Relaxed structures: CF on GaS

In the stack, the two sheets are strained by up to about 3% to share a cell.

The stack (C26F26Ga14S14), relaxed in r2SCAN+rVV10:
80
Lattice="9.3718 0 0 -4.6859 8.1162 0 0 0 24.8325" pbc="T T F"
S 4.017 0.772 6.994
S 0.669 1.932 6.994
S 6.695 3.092 6.994
S 3.347 4.252 6.994
S 0 5.411 6.993
S -3.347 6.571 6.994
S 2.678 7.729 6.994
Ga 0 0 8.084
Ga 6.025 1.159 8.084
Ga 2.677 2.319 8.084
Ga -0.671 3.48 8.084
Ga 5.355 4.639 8.084
Ga 2.008 5.796 8.084
Ga -1.337 6.957 8.084
Ga 0 0 10.515
Ga 6.025 1.159 10.514
Ga 2.677 2.319 10.514
Ga -0.67 3.479 10.514
Ga 5.356 4.638 10.514
Ga 2.008 5.797 10.514
Ga -1.338 6.957 10.514
S 4.016 0.774 11.598
S 0.67 1.933 11.6
S 6.693 3.092 11.6
S 3.347 4.25 11.599
S 0 5.411 11.602
S -3.347 6.571 11.602
S 2.678 7.729 11.602
F 4.276 0.377 14.599
F 6.798 1.003 14.595
F -0.052 1.626 14.598
F 2.473 2.251 14.595
F 4.996 2.875 14.594
F -1.852 3.5 14.597
F 0.671 4.123 14.595
F 3.193 4.749 14.599
F 5.717 5.372 14.596
F -1.133 5.997 14.595
F 1.391 6.621 14.595
F 3.915 7.246 14.595
F -2.934 7.871 14.595
C 4.275 0.378 15.976
C 6.798 1.003 15.973
C -0.051 1.627 15.975
C 2.473 2.251 15.972
C 4.996 2.875 15.972
C -1.852 3.5 15.974
C 0.671 4.124 15.973
C 3.194 4.749 15.975
C 5.717 5.372 15.973
C -1.132 5.997 15.973
C 1.391 6.621 15.973
C 3.915 7.246 15.973
C -2.934 7.87 15.973
C 0.31 0.17 16.455
C 2.833 0.794 16.456
C 5.356 1.418 16.455
C 7.879 2.043 16.456
C 1.031 2.667 16.455
C 3.554 3.292 16.455
C 6.077 3.916 16.455
C -0.771 4.54 16.455
C 1.752 5.165 16.456
C 4.275 5.789 16.456
C -2.574 6.413 16.455
C -0.05 7.038 16.456
C 2.473 7.662 16.455
F 0.31 0.17 17.832
F 2.833 0.795 17.832
F 5.356 1.419 17.832
F 7.879 2.043 17.832
F 1.031 2.668 17.832
F 3.554 3.291 17.831
F 6.077 3.916 17.831
F -0.772 4.54 17.831
F 1.751 5.165 17.832
F 4.275 5.789 17.832
F -2.574 6.413 17.831
F -0.05 7.037 17.832
F 2.473 7.662 17.831
